Relaxed crystal structures

La3MnGaS7 (P63), relaxed in r2SCAN:
{"group": "P6_3", "cell": {"a": 10.266, "c": 6.068}, "sites": [["La", "6c", 0.1394, 0.3748, 0], ["Mn", "2a", 0, 0, 0.2186], ["Ga", "2b", "1/3", "2/3", 0.5814], ["S", "2b", "1/3", "2/3", 0.2131], ["S", "6c", 0.0883, 0.2334, 0.4602], ["S", "6c", 0.1003, 0.5823, 0.7291]]}

BaMnGaF7 (C2/c), relaxed in r2SCAN:
{"group": "C2/c", "cell": {"a": 13.785, "b": 5.281, "c": 14.617, "beta": 91.14}, "sites": [["Ba", "8f", 0.19, 0.4553, 0.121], ["Mn", "4a", 0, 0, 0], ["Mn", "4e", 0, 0.955, 0.25], ["Ga", "8f", 0.1191, 0.4956, 0.8742], ["F", "8f", 0.0059, 0.3891, 0.659], ["F", "8f", 0.0568, 0.0833, 0.1287], ["F", "8f", 0.081, 0.3303, 0.4806], ["F", "8f", 0.12, 0.2206, 0.2973], ["F", "8f", 0.1288, 0.199, 0.9529], ["F", "8f", 0.1648, 0.2858, 0.7777], ["F", "8f", 0.2481, 0.4426, 0.4118]]}

MnGa2F6 (C2/c), relaxed in r2SCAN:
{"group": "C2/c", "cell": {"a": 10.901, "b": 7.979, "c": 6.846, "beta": 116.05}, "sites": [["Mn", "4e", 0, 0.2352, 0.25], ["Ga", "8f", 0.2125, 0.1706, 0.8357], ["F", "8f", 0.0712, 0.2523, 0.5894], ["F", "8f", 0.1427, 0.042, 0.3027], ["F", "8f", 0.1603, 0.3851, 0.2618]]}

MnGa2F6 (Pnma), relaxed in r2SCAN:
{"group": "Pnma", "cell": {"a": 7.079, "b": 7.382, "c": 9.972}, "sites": [["Ga", "4a", 0, 0, 0], ["Ga", "4c", 0.0528, 0.25, 0.5787], ["Mn", "4c", 0.293, 0.25, 0.2209], ["F", "4c", 0.9397, 0.25, 0.9586], ["F", "4c", 0.078, 0.25, 0.3688], ["F", "8d", 0.244, 0.0623, 0.0616], ["F", "8d", 0.9108, 0.0355, 0.173]]}

RbMnGaF6 (P312), relaxed in r2SCAN:
{"group": "P312", "cell": {"a": 5.421, "c": 5.977}, "sites": [["Rb", "1a", 0, 0, 0], ["Mn", "1d", "1/3", "2/3", 0.5], ["Ga", "1f", "2/3", "1/3", 0.5], ["F", "6l", 0.3952, 0.0296, 0.6805]]}

RbMnGaF6 (Pnma), relaxed in r2SCAN:
{"group": "Pnma", "cell": {"a": 7.14, "b": 7.344, "c": 10.05}, "sites": [["Ga", "4a", 0, 0, 0], ["Rb", "4c", -0.0159, 0.25, 0.6208], ["Mn", "4c", 0.3045, 0.25, 0.2353], ["F", "4c", 0.9261, 0.25, 0.9814], ["F", "4c", 0.0674, 0.25, 0.3443], ["F", "8d", 0.2291, 0.0627, 0.0793], ["F", "8d", 0.8838, -0.0053, 0.1677]]}
